Relaxed structures: Pnma Ru4Si3(001) on P63mc AlN(10-10)

3 cells of Ru4Si3(001) on 4 of AlN(10-10), with [100] along [0001]; the film is strained by +3.2% and −3.9% in the plane and +0.4% along its normal. The learned potential PET-MAD placed the film on the substrate, for up to three pairs of terminations. DFT then relaxed up to 6 Å on each side of the interface, with the rest of the substrate held and the rest of the film rigid, and the same atoms of each slab alone.

The interface (56 Al, 56 N, 48 Ru and 36 Si atoms), relaxed in r2SCAN+rVV10:
196
Lattice="0 4.9718 0 -12.4063 0 0 0 0 48" pbc="T T F"
N -9.306 3.088 6.687
N -6.205 3.088 6.687
N -3.103 3.088 6.687
N -0.002 3.088 6.687
Al -9.308 4.838 6.883
Al -6.206 4.838 6.883
Al -3.104 4.838 6.883
Al -0.003 4.838 6.883
N -10.858 0.605 7.516
N -7.757 0.605 7.516
N -4.655 0.605 7.516
N -1.553 0.605 7.516
Al -10.856 2.504 7.453
Al -7.755 2.504 7.453
Al -4.653 2.504 7.453
Al -1.552 2.504 7.453
N -10.857 3.065 9.326
N -7.755 3.065 9.326
N -4.654 3.065 9.326
N -1.552 3.065 9.326
Al -10.857 4.949 9.362
Al -7.755 4.949 9.362
Al -4.654 4.949 9.362
Al -1.552 4.949 9.362
N -9.306 0.586 10.213
N -6.205 0.586 10.213
N -3.103 0.586 10.213
N -0.002 0.586 10.213
Al -9.306 2.49 10.209
Al -6.204 2.49 10.209
Al -3.103 2.49 10.209
Al -0.001 2.49 10.209
N -9.305 3.066 12.007
N -6.203 3.066 12.007
N -3.102 3.066 12.007
N 0 3.066 12.007
Al -9.305 4.963 12.007
Al -6.203 4.963 12.007
Al -3.102 4.963 12.007
Al 0 4.963 12.007
N -10.856 0.58 12.902
N -7.754 0.58 12.902
N -4.652 0.58 12.902
N -1.551 0.58 12.902
Al -10.856 2.478 12.902
Al -7.754 2.478 12.902
Al -4.652 2.478 12.902
Al -1.551 2.478 12.902
N -10.856 3.066 14.693
N -7.754 3.066 14.693
N -4.652 3.066 14.693
N -1.551 3.066 14.693
Al -10.856 4.963 14.693
Al -7.754 4.963 14.693
Al -4.652 4.963 14.693
Al -1.551 4.963 14.693
N -9.305 0.58 15.588
N -6.203 0.58 15.588
N -3.102 0.58 15.588
N 0 0.58 15.588
Al -9.305 2.478 15.588
Al -6.203 2.478 15.588
Al -3.102 2.478 15.588
Al 0 2.478 15.588
N -9.305 3.066 17.379
N -6.203 3.066 17.379
N -3.102 3.066 17.379
N 0 3.066 17.379
Al -9.305 4.963 17.379
Al -6.203 4.963 17.379
Al -3.102 4.963 17.379
Al 0 4.963 17.379
N -10.856 0.58 18.275
N -7.754 0.58 18.275
N -4.652 0.58 18.275
N -1.551 0.58 18.275
Al -10.856 2.478 18.275
Al -7.754 2.478 18.275
Al -4.652 2.478 18.275
Al -1.551 2.478 18.275
Al -7.76 4.955 20.049
N -10.862 3.057 20.069
N -7.756 3.061 20.053
N -4.616 3.06 20.06
N -1.536 3.055 20.091
Al -10.867 4.954 20.073
Al -4.625 4.955 20.057
Al -1.539 4.959 20.096
N -9.316 0.571 20.936
N -6.19 0.579 20.882
Al -9.304 2.459 20.947
Al -6.187 2.46 20.899
N -12.398 0.563 21.034
N -3.091 0.567 21.006
Al -12.391 2.467 21.004
Al -3.086 2.469 21.001
Al -6.215 4.948 22.649
N -9.294 3.068 22.731
N -6.168 3.087 22.651
Al -9.277 4.942 22.726
N -12.361 3.046 22.81
N -3.085 3.055 22.82
Al -3.118 4.944 22.812
Al -12.382 4.935 22.85
N -7.729 0.608 23.432
N -4.71 0.615 23.578
Al -7.681 2.436 23.573
Al -4.686 2.504 23.646
N -10.795 0.565 23.716
N -1.568 0.552 23.719
Al -10.794 2.472 23.727
Al -1.519 2.489 23.761
Si -5.308 0.402 25.28
Si -10.273 0.192 25.429
Si -1.595 0.105 25.492
Ru -7.701 0.453 25.585
Ru -9.057 3.114 25.591
Ru -6.093 3.03 25.693
Ru -1.109 2.734 26.161
Si -11.264 2.708 26.47
Ru -3.692 4.424 26.69
Si -3.908 2.118 26.755
Ru -12.15 0.214 26.965
Si -7.698 2.317 27.232
Ru -9.735 1.192 27.594
Ru -5.768 1.087 27.742
Ru -2.051 1.168 27.848
Ru -5.875 3.639 28.336
Ru -9.971 3.696 28.257
Ru -1.732 3.681 28.423
Si -7.912 4.715 29.114
Si -3.803 4.708 29.192
Si -12.012 4.564 29.298
Ru -12.011 2.021 29.41
Ru -7.93 2.112 29.532
Ru -3.844 2.157 29.517
Ru -5.845 0.385 30.545
Si -10.015 2.84 30.52
Ru -9.959 0.351 30.554
Ru -1.702 0.394 30.566
Si -1.643 2.809 30.58
Si -5.901 2.884 30.609
Si -12.042 1.231 31.757
Si -7.907 1.231 31.757
Si -3.771 1.231 31.757
Ru -12.042 3.778 31.812
Ru -7.907 3.778 31.812
Ru -3.771 3.778 31.812
Ru -9.974 2.082 32.857
Ru -5.838 2.082 32.857
Ru -1.703 2.082 32.857
Si -9.975 4.628 32.912
Si -5.839 4.628 32.912
Si -1.704 4.628 32.912
Ru -12.042 0.49 34.15
Ru -7.906 0.49 34.15
Ru -3.771 0.49 34.15
Si -12.043 2.981 34.118
Si -7.907 2.981 34.118
Si -3.772 2.981 34.118
Ru -9.974 3.722 35.175
Ru -5.839 3.722 35.175
Ru -1.703 3.722 35.175
Si -9.975 1.128 35.56
Si -5.839 1.128 35.56
Si -1.704 1.128 35.56
Ru -12.042 2.179 36.381
Ru -7.906 2.179 36.381
Ru -3.771 2.179 36.381
Ru -12.04 4.66 36.861
Ru -7.905 4.66 36.861
Ru -3.77 4.66 36.861
Si -9.972 3.643 37.796
Si -5.837 3.643 37.796
Si -1.702 3.643 37.796
Ru -9.973 1.236 38.047
Ru -5.838 1.236 38.047
Ru -1.703 1.236 38.047
Ru -12.043 2.938 39.015
Ru -7.908 2.938 39.015
Ru -3.772 2.938 39.015
Si -12.042 0.476 39.116
Si -7.907 0.476 39.116
Si -3.771 0.476 39.116
Ru -9.973 4.509 40.278
Ru -5.838 4.509 40.278
Ru -1.702 4.509 40.278
Si -9.974 2.094 40.377
Si -5.838 2.094 40.377
Si -1.703 2.094 40.377
Ru -12.041 1.298 41.337
Ru -7.905 1.298 41.337
Ru -3.77 1.298 41.337
Si -12.039 3.735 41.348
Si -7.904 3.735 41.348
Si -3.768 3.735 41.348

The strained slab of Pnma Ru4Si3(001) alone (48 Ru and 36 Si atoms), relaxed in r2SCAN+rVV10:
84
Lattice="0 4.9718 0 -12.4063 0 0 0 0 28.8" pbc="T T F"
Si -5.694 0.327 6.502
Si -9.975 0.198 6.564
Si -1.411 0.195 6.565
Ru -5.692 2.801 6.631
Ru -9.738 2.667 6.66
Ru -1.651 2.666 6.659
Ru -7.787 4.745 7.406
Ru -3.599 4.748 7.405
Si -11.897 1.881 7.583
Ru -11.896 4.277 7.624
Si -7.733 2.34 7.91
Si -3.654 2.34 7.911
Ru -9.924 1.075 8.8
Ru -1.462 1.075 8.801
Ru -5.693 1.166 8.771
Ru -9.703 3.587 9.209
Ru -1.685 3.587 9.208
Ru -5.694 3.655 9.17
Si -7.722 4.743 9.884
Si -3.665 4.744 9.883
Si -11.898 4.734 9.986
Ru -11.897 2.203 10.328
Ru -7.738 2.084 10.393
Ru -3.649 2.085 10.393
Ru -5.694 0.338 11.46
Ru -9.856 0.361 11.453
Ru -1.532 0.361 11.453
Si -9.808 2.844 11.482
Si -5.694 2.842 11.461
Si -1.579 2.844 11.482
Si -11.897 1.183 12.66
Si -7.762 1.183 12.66
Si -3.626 1.183 12.66
Ru -11.897 3.729 12.715
Ru -7.762 3.729 12.715
Ru -3.626 3.729 12.715
Ru -9.829 2.033 13.76
Ru -5.694 2.033 13.76
Ru -1.558 2.033 13.76
Si -9.83 4.58 13.815
Si -5.694 4.58 13.815
Si -1.559 4.58 13.815
Si -11.898 2.933 15.021
Si -7.762 2.933 15.021
Si -3.627 2.933 15.021
Ru -11.897 0.442 15.053
Ru -7.761 0.442 15.053
Ru -3.626 0.442 15.053
Ru -9.829 3.674 16.078
Ru -5.694 3.674 16.078
Ru -1.558 3.674 16.078
Si -9.83 1.079 16.463
Si -5.694 1.079 16.463
Si -1.559 1.079 16.463
Ru -11.897 2.13 17.284
Ru -7.761 2.13 17.284
Ru -3.626 2.13 17.284
Ru -11.896 4.612 17.764
Ru -7.76 4.612 17.764
Ru -3.625 4.612 17.764
Si -9.828 3.594 18.699
Si -5.692 3.594 18.699
Si -1.557 3.594 18.699
Ru -9.829 1.187 18.95
Ru -5.693 1.187 18.95
Ru -1.558 1.187 18.95
Ru -11.898 2.89 19.918
Ru -7.763 2.89 19.918
Ru -3.627 2.89 19.918
Si -11.897 0.428 20.019
Si -7.762 0.428 20.019
Si -3.626 0.428 20.019
Ru -9.828 4.46 21.181
Ru -5.693 4.46 21.181
Ru -1.558 4.46 21.181
Si -9.829 2.046 21.28
Si -5.693 2.046 21.28
Si -1.558 2.046 21.28
Ru -11.896 1.25 22.24
Ru -7.761 1.25 22.24
Ru -3.625 1.25 22.24
Si -11.894 3.687 22.251
Si -7.759 3.687 22.251
Si -3.624 3.687 22.251

The interface (56 Al, 56 N, 48 Ru and 36 Si atoms), relaxed in r2SCAN+rVV10:
196
Lattice="0 4.9718 0 -12.4063 0 0 0 0 48" pbc="T T F"
N -9.306 3.088 6.651
N -6.205 3.088 6.651
N -3.103 3.088 6.651
N -0.002 3.088 6.651
Al -9.308 4.838 6.847
Al -6.206 4.838 6.847
Al -3.104 4.838 6.847
Al -0.003 4.838 6.847
Al -10.856 2.504 7.417
Al -7.755 2.504 7.417
Al -4.653 2.504 7.417
Al -1.552 2.504 7.417
N -10.858 0.605 7.48
N -7.757 0.605 7.48
N -4.655 0.605 7.48
N -1.553 0.605 7.48
N -10.857 3.065 9.29
N -7.755 3.065 9.29
N -4.654 3.065 9.29
N -1.552 3.065 9.29
Al -10.857 4.949 9.326
Al -7.755 4.949 9.326
Al -4.654 4.949 9.326
Al -1.552 4.949 9.326
N -9.306 0.586 10.176
N -6.205 0.586 10.176
N -3.103 0.586 10.176
N -0.002 0.586 10.176
Al -9.306 2.49 10.172
Al -6.204 2.49 10.172
Al -3.103 2.49 10.172
Al -0.001 2.49 10.172
N -9.305 3.066 11.971
N -6.203 3.066 11.971
N -3.102 3.066 11.971
N 0 3.066 11.971
Al -9.305 4.963 11.971
Al -6.203 4.963 11.971
Al -3.102 4.963 11.971
Al 0 4.963 11.971
N -10.856 0.58 12.866
N -7.754 0.58 12.866
N -4.652 0.58 12.866
N -1.551 0.58 12.866
Al -10.856 2.478 12.866
Al -7.754 2.478 12.866
Al -4.652 2.478 12.866
Al -1.551 2.478 12.866
N -10.856 3.066 14.657
N -7.754 3.066 14.657
N -4.652 3.066 14.657
N -1.551 3.066 14.657
Al -10.856 4.963 14.657
Al -7.754 4.963 14.657
Al -4.652 4.963 14.657
Al -1.551 4.963 14.657
N -9.305 0.58 15.552
N -6.203 0.58 15.552
N -3.102 0.58 15.552
N 0 0.58 15.552
Al -9.305 2.478 15.552
Al -6.203 2.478 15.552
Al -3.102 2.478 15.552
Al 0 2.478 15.552
N -9.305 3.066 17.343
N -6.203 3.066 17.343
N -3.102 3.066 17.343
N 0 3.066 17.343
Al -9.305 4.963 17.343
Al -6.203 4.963 17.343
Al -3.102 4.963 17.343
Al 0 4.963 17.343
N -10.856 0.58 18.238
N -7.754 0.58 18.238
N -4.652 0.58 18.238
N -1.551 0.58 18.238
Al -10.856 2.478 18.238
Al -7.754 2.478 18.238
Al -4.652 2.478 18.238
Al -1.551 2.478 18.238
Al -7.765 0.001 20.043
Al -4.638 0.001 20.043
N -10.861 3.071 20.024
N -7.764 3.069 20.038
N -4.64 3.069 20.038
N -1.543 3.071 20.024
Al -10.857 4.965 20.022
Al -1.547 4.965 20.022
N -9.325 0.583 20.941
N -6.202 0.587 20.921
N -3.079 0.583 20.942
N 0.001 0.585 20.892
Al -9.328 2.476 20.919
Al -6.202 2.478 20.898
Al -3.075 2.477 20.92
Al 0.001 2.474 20.921
Al -6.2 0.009 22.731
N -12.405 3.093 22.709
N -9.348 3.092 22.719
N -6.201 3.1 22.706
N -3.054 3.092 22.72
Al -12.405 4.969 22.676
Al -9.372 0.005 22.767
Al -3.03 0.005 22.768
N -7.775 0.632 23.489
N -4.627 0.633 23.49
Al -7.765 2.462 23.468
Al -4.637 2.462 23.47
N -10.932 0.623 23.6
N -1.469 0.624 23.602
Al -10.869 2.459 23.637
Al -1.533 2.459 23.64
Ru -12.397 0.749 25.431
Ru -8.177 0.769 25.584
Ru -4.208 0.769 25.584
Si -12.396 3.34 25.699
Si -8.285 3.325 25.782
Si -4.099 3.326 25.781
Si -10.306 0 26.625
Si -2.078 0 26.626
Ru -10.361 2.502 26.622
Ru -2.024 2.501 26.62
Si -6.192 0 26.697
Ru -6.192 2.553 26.821
Si -12.395 1.608 27.878
Si -8.281 1.613 27.945
Si -4.103 1.613 27.945
Ru -12.396 4.126 27.92
Ru -8.317 4.13 27.987
Ru -4.065 4.131 27.986
Ru -6.192 0.819 28.987
Ru -10.349 0.881 28.967
Ru -2.035 0.883 28.967
Si -6.192 3.395 29.247
Si -10.338 3.446 29.291
Si -2.045 3.447 29.293
Ru -12.394 2.448 30.168
Ru -8.246 2.435 30.19
Ru -4.137 2.436 30.19
Ru -12.395 4.926 30.663
Ru -8.259 4.926 30.663
Ru -4.124 4.926 30.663
Si -10.327 1.002 31.486
Si -6.192 1.002 31.486
Si -2.056 1.002 31.486
Ru -10.327 3.382 31.87
Ru -6.192 3.382 31.87
Ru -2.056 3.382 31.87
Ru -12.394 1.643 32.895
Ru -8.259 1.643 32.895
Ru -4.123 1.643 32.895
Si -12.395 4.124 32.926
Si -8.259 4.124 32.926
Si -4.124 4.124 32.926
Si -10.327 2.477 34.132
Si -6.192 2.477 34.132
Si -2.056 2.477 34.132
Ru -10.327 0.052 34.187
Ru -6.191 0.052 34.187
Ru -2.056 0.052 34.187
Ru -12.394 3.327 35.233
Ru -8.259 3.327 35.233
Ru -4.123 3.327 35.233
Si -12.395 0.902 35.287
Si -8.26 0.902 35.287
Si -4.124 0.902 35.287
Ru -10.326 1.736 36.525
Ru -6.191 1.736 36.525
Ru -2.056 1.736 36.525
Si -10.327 4.226 36.493
Si -6.192 4.226 36.493
Si -2.057 4.226 36.493
Ru -12.394 4.96 37.559
Ru -8.258 4.96 37.559
Ru -4.123 4.96 37.559
Si -12.391 2.339 38.029
Si -8.255 2.339 38.029
Si -4.12 2.339 38.029
Ru -10.325 3.45 38.747
Ru -6.189 3.45 38.747
Ru -2.054 3.45 38.747
Ru -10.326 0.971 39.172
Ru -6.19 0.971 39.172
Ru -2.055 0.971 39.172
Si -12.388 4.826 40.062
Si -8.253 4.826 40.062
Si -4.117 4.826 40.062
Ru -12.391 2.452 40.497
Ru -8.255 2.452 40.497
Ru -4.12 2.452 40.497
Ru -10.32 4.354 41.34
Ru -6.184 4.354 41.34
Ru -2.049 4.354 41.34
Si -10.324 1.84 41.416
Si -6.189 1.84 41.416
Si -2.053 1.84 41.416

The strained slab of Pnma Ru4Si3(001) alone (48 Ru and 36 Si atoms), relaxed in r2SCAN+rVV10:
84
Lattice="0 4.9718 0 -12.4063 0 0 0 0 28.8" pbc="T T F"
Ru -12.389 0.824 6.539
Ru -8.254 0.823 6.539
Ru -4.118 0.823 6.539
Si -12.389 3.328 6.517
Si -8.254 3.328 6.517
Si -4.119 3.328 6.517
Si -10.322 0.012 7.521
Si -6.186 0.012 7.522
Si -2.05 0.012 7.521
Ru -10.321 2.548 7.515
Ru -6.186 2.547 7.514
Ru -2.051 2.547 7.515
Si -12.389 1.614 8.792
Si -8.254 1.614 8.792
Si -4.119 1.614 8.792
Ru -12.389 4.114 8.82
Ru -8.253 4.114 8.821
Ru -4.119 4.114 8.821
Ru -10.322 0.879 9.816
Ru -6.186 0.88 9.817
Ru -2.051 0.879 9.816
Si -10.322 3.428 10.084
Si -6.186 3.429 10.086
Si -2.051 3.428 10.085
Ru -12.389 2.434 11.041
Ru -8.255 2.434 11.041
Ru -4.118 2.434 11.041
Ru -12.389 4.918 11.505
Ru -8.254 4.918 11.505
Ru -4.119 4.918 11.505
Si -10.322 0.994 12.329
Si -6.186 0.994 12.329
Si -2.051 0.994 12.329
Ru -10.322 3.374 12.713
Ru -6.186 3.374 12.713
Ru -2.051 3.374 12.713
Ru -12.389 1.636 13.738
Ru -8.253 1.636 13.738
Ru -4.118 1.636 13.738
Si -12.389 4.117 13.769
Si -8.254 4.117 13.769
Si -4.119 4.117 13.769
Ru -10.321 0.044 15.03
Ru -6.186 0.044 15.03
Ru -2.05 0.044 15.03
Si -10.322 2.469 14.975
Si -6.186 2.469 14.975
Si -2.051 2.469 14.975
Si -12.389 0.894 16.13
Si -8.254 0.894 16.13
Si -4.119 0.894 16.13
Ru -12.389 3.32 16.075
Ru -8.253 3.32 16.075
Ru -4.118 3.32 16.075
Si -10.322 4.219 17.336
Si -6.187 4.219 17.336
Si -2.051 4.219 17.336
Ru -10.321 1.728 17.368
Ru -6.186 1.728 17.368
Ru -2.05 1.728 17.368
Ru -12.388 4.952 18.402
Ru -8.253 4.952 18.402
Ru -4.117 4.952 18.402
Si -12.385 2.332 18.872
Si -8.25 2.332 18.872
Si -4.114 2.332 18.872
Ru -10.319 3.443 19.59
Ru -6.184 3.443 19.59
Ru -2.049 3.443 19.59
Ru -10.32 0.963 20.015
Ru -6.185 0.963 20.015
Ru -2.049 0.963 20.015
Si -12.383 4.818 20.905
Si -8.247 4.818 20.905
Si -4.112 4.818 20.905
Ru -12.385 2.445 21.34
Ru -8.25 2.445 21.34
Ru -4.115 2.445 21.34
Ru -10.314 4.346 22.183
Ru -6.179 4.346 22.183
Ru -2.043 4.346 22.183
Si -10.319 1.832 22.259
Si -6.183 1.832 22.259
Si -2.048 1.832 22.259

The interface (56 Al, 56 N, 48 Ru and 36 Si atoms), relaxed in r2SCAN+rVV10:
196
Lattice="0 4.9718 0 -12.4063 0 0 0 0 48" pbc="T T F"
N -9.306 3.088 6.795
N -6.205 3.088 6.795
N -3.103 3.088 6.795
N -0.002 3.088 6.795
Al -9.308 4.838 6.991
Al -6.206 4.838 6.991
Al -3.104 4.838 6.991
Al -0.003 4.838 6.991
N -10.858 0.605 7.624
N -7.757 0.605 7.624
N -4.655 0.605 7.624
N -1.553 0.605 7.624
Al -10.856 2.504 7.561
Al -7.755 2.504 7.561
Al -4.653 2.504 7.561
Al -1.552 2.504 7.561
N -10.857 3.065 9.434
N -7.755 3.065 9.434
N -4.654 3.065 9.434
N -1.552 3.065 9.434
Al -10.857 4.949 9.47
Al -7.755 4.949 9.47
Al -4.654 4.949 9.47
Al -1.552 4.949 9.47
N -9.306 0.586 10.321
N -6.205 0.586 10.321
N -3.103 0.586 10.321
N -0.002 0.586 10.321
Al -9.306 2.49 10.317
Al -6.204 2.49 10.317
Al -3.103 2.49 10.317
Al -0.001 2.49 10.317
N -9.305 3.066 12.115
N -6.203 3.066 12.115
N -3.102 3.066 12.115
N 0 3.066 12.115
Al -9.305 4.963 12.115
Al -6.203 4.963 12.115
Al -3.102 4.963 12.115
Al 0 4.963 12.115
N -10.856 0.58 13.011
N -7.754 0.58 13.011
N -4.652 0.58 13.011
N -1.551 0.58 13.011
Al -10.856 2.478 13.011
Al -7.754 2.478 13.011
Al -4.652 2.478 13.011
Al -1.551 2.478 13.011
N -10.856 3.066 14.801
N -7.754 3.066 14.801
N -4.652 3.066 14.801
N -1.551 3.066 14.801
Al -10.856 4.963 14.801
Al -7.754 4.963 14.801
Al -4.652 4.963 14.801
Al -1.551 4.963 14.801
N -9.305 0.58 15.697
N -6.203 0.58 15.697
N -3.102 0.58 15.697
N 0 0.58 15.697
Al -9.305 2.478 15.697
Al -6.203 2.478 15.697
Al -3.102 2.478 15.697
Al 0 2.478 15.697
N -9.305 3.066 17.487
N -6.203 3.066 17.487
N -3.102 3.066 17.487
N 0 3.066 17.487
Al -9.305 4.963 17.487
Al -6.203 4.963 17.487
Al -3.102 4.963 17.487
Al 0 4.963 17.487
N -10.856 0.58 18.383
N -7.754 0.58 18.383
N -4.652 0.58 18.383
N -1.551 0.58 18.383
Al -10.856 2.478 18.383
Al -7.754 2.478 18.383
Al -4.652 2.478 18.383
Al -1.551 2.478 18.383
Al -4.663 0.001 20.189
Al -1.538 0 20.189
N -10.851 3.071 20.166
N -7.757 3.071 20.166
N -4.662 3.068 20.184
N -1.54 3.068 20.184
Al -10.855 4.965 20.165
Al -7.754 4.965 20.165
N -9.305 0.588 21.029
Al -3.101 2.477 21.046
N -12.384 0.583 21.087
N -6.224 0.582 21.087
N -3.101 0.585 21.069
Al -12.383 2.477 21.063
Al -9.304 2.474 21.05
Al -6.226 2.476 21.063
Al -9.304 0.001 22.811
N -9.304 3.098 22.831
Al -12.339 0.007 22.916
Al -6.268 0.007 22.916
Al -3.1 0.008 22.884
N -12.359 3.092 22.865
N -6.249 3.093 22.865
N -3.101 3.097 22.856
N -4.675 0.63 23.644
N -1.526 0.63 23.644
Al -4.667 2.458 23.619
Al -1.535 2.458 23.619
N -10.774 0.627 23.738
N -7.833 0.627 23.737
Al -10.828 2.459 23.756
Al -7.78 2.458 23.755
Ru -9.302 0.753 25.566
Ru -5.09 0.771 25.753
Ru -1.106 0.771 25.753
Si -9.301 3.318 25.826
Si -5.189 3.324 25.927
Si -1.006 3.324 25.927
Si -11.384 0.004 26.798
Si -7.218 0.004 26.798
Ru -11.344 2.477 26.834
Ru -7.259 2.477 26.835
Si -3.098 0.015 26.875
Ru -3.098 2.544 26.988
Si -9.301 1.592 28.034
Ru -9.301 4.127 28.01
Si -5.193 1.597 28.099
Si -1.002 1.597 28.099
Ru -5.222 4.137 28.129
Ru -0.973 4.137 28.129
Ru -11.318 0.802 29.209
Ru -7.284 0.802 29.209
Ru -3.098 0.772 29.21
Si -11.35 3.263 29.239
Si -7.252 3.262 29.239
Si -3.098 3.25 29.286
Ru -9.301 2.519 30.332
Ru -5.177 2.465 30.347
Ru -1.018 2.466 30.347
Si -5.171 0.084 30.646
Si -1.024 0.084 30.646
Si -9.301 0.131 30.671
Ru -11.368 4.08 31.5
Ru -7.233 4.08 31.5
Ru -3.098 4.08 31.5
Ru -11.368 1.594 31.998
Ru -7.233 1.594 31.998
Ru -3.098 1.594 31.998
Si -9.301 2.642 32.821
Si -5.165 2.642 32.821
Si -1.03 2.642 32.821
Ru -9.301 0.05 33.205
Ru -5.165 0.05 33.205
Ru -1.03 0.05 33.205
Ru -11.368 3.283 34.23
Ru -7.232 3.283 34.23
Ru -3.097 3.283 34.23
Si -11.368 0.792 34.262
Si -7.233 0.792 34.262
Si -3.098 0.792 34.262
Ru -9.3 1.691 35.522
Ru -5.165 1.691 35.522
Ru -1.03 1.691 35.522
Si -9.301 4.117 35.468
Si -5.165 4.117 35.468
Si -1.03 4.117 35.468
Si -11.369 2.542 36.623
Si -7.233 2.542 36.623
Si -3.098 2.542 36.623
Ru -11.368 4.967 36.568
Ru -7.232 4.967 36.568
Ru -3.097 4.967 36.568
Si -9.3 0.905 37.827
Si -5.165 0.905 37.827
Si -1.03 0.905 37.827
Ru -9.3 3.389 37.896
Ru -5.164 3.389 37.896
Ru -1.029 3.389 37.896
Ru -11.367 1.679 38.863
Ru -7.231 1.679 38.863
Ru -3.096 1.679 38.863
Si -11.367 4.17 39.011
Si -7.231 4.17 39.011
Si -3.096 4.17 39.011
Ru -9.302 0.201 40.128
Ru -5.166 0.201 40.128
Ru -1.031 0.201 40.128
Ru -9.297 2.601 40.573
Ru -5.162 2.601 40.573
Ru -1.027 2.601 40.573
Si -11.369 1.095 41.276
Si -7.234 1.095 41.276
Si -3.099 1.095 41.276
Ru -11.366 3.649 41.271
Ru -7.23 3.649 41.271
Ru -3.095 3.649 41.271

The strained slab of Pnma Ru4Si3(001) alone (48 Ru and 36 Si atoms), relaxed in r2SCAN+rVV10:
84
Lattice="0 4.9718 0 -12.4063 0 0 0 0 28.8" pbc="T T F"
Ru -9.299 0.836 6.719
Ru -5.163 0.836 6.719
Ru -1.028 0.836 6.719
Si -9.299 3.336 6.676
Si -5.163 3.336 6.676
Si -1.028 3.336 6.676
Si -11.366 0.033 7.681
Si -7.231 0.033 7.681
Si -3.095 0.033 7.681
Ru -11.366 2.548 7.731
Ru -7.231 2.548 7.731
Ru -3.095 2.548 7.731
Si -9.299 1.601 8.951
Si -5.163 1.601 8.951
Si -1.028 1.601 8.951
Ru -9.299 4.111 8.988
Ru -5.163 4.111 8.988
Ru -1.028 4.111 8.988
Ru -11.366 0.81 10.067
Ru -7.231 0.81 10.067
Ru -3.095 0.81 10.067
Si -11.366 3.271 10.079
Si -7.231 3.271 10.079
Si -3.095 3.271 10.079
Ru -9.298 2.458 11.217
Ru -5.163 2.458 11.217
Ru -1.028 2.458 11.217
Si -9.298 0.069 11.461
Si -5.163 0.069 11.461
Si -1.028 0.069 11.461
Ru -11.366 4.077 12.339
Ru -7.231 4.077 12.339
Ru -3.095 4.077 12.339
Ru -11.366 1.59 12.837
Ru -7.231 1.59 12.837
Ru -3.095 1.59 12.837
Si -9.299 2.639 13.66
Si -5.163 2.639 13.66
Si -1.028 2.639 13.66
Ru -9.298 0.047 14.044
Ru -5.163 0.047 14.044
Ru -1.028 0.047 14.044
Si -11.366 0.789 15.101
Si -7.231 0.789 15.101
Si -3.095 0.789 15.101
Ru -11.366 3.28 15.069
Ru -7.23 3.28 15.069
Ru -3.095 3.28 15.069
Si -9.298 4.113 16.307
Si -5.163 4.113 16.307
Si -1.028 4.113 16.307
Ru -9.298 1.688 16.361
Ru -5.163 1.688 16.361
Ru -1.027 1.688 16.361
Ru -11.366 4.964 17.407
Ru -7.23 4.964 17.407
Ru -3.095 4.964 17.407
Si -11.366 2.538 17.462
Si -7.231 2.538 17.462
Si -3.096 2.538 17.462
Si -9.298 0.902 18.666
Si -5.163 0.902 18.666
Si -1.027 0.902 18.666
Ru -9.297 3.386 18.735
Ru -5.162 3.386 18.735
Ru -1.026 3.386 18.735
Ru -11.365 1.675 19.702
Ru -7.229 1.675 19.702
Ru -3.094 1.675 19.702
Si -11.364 4.167 19.85
Si -7.229 4.167 19.85
Si -3.094 4.167 19.85
Ru -9.299 0.198 20.967
Ru -5.164 0.198 20.967
Ru -1.028 0.198 20.967
Ru -9.295 2.597 21.412
Ru -5.16 2.597 21.412
Ru -1.024 2.597 21.412
Si -11.367 1.092 22.115
Si -7.232 1.092 22.115
Si -3.096 1.092 22.115
Ru -11.364 3.646 22.11
Ru -7.228 3.646 22.11
Ru -3.093 3.646 22.11
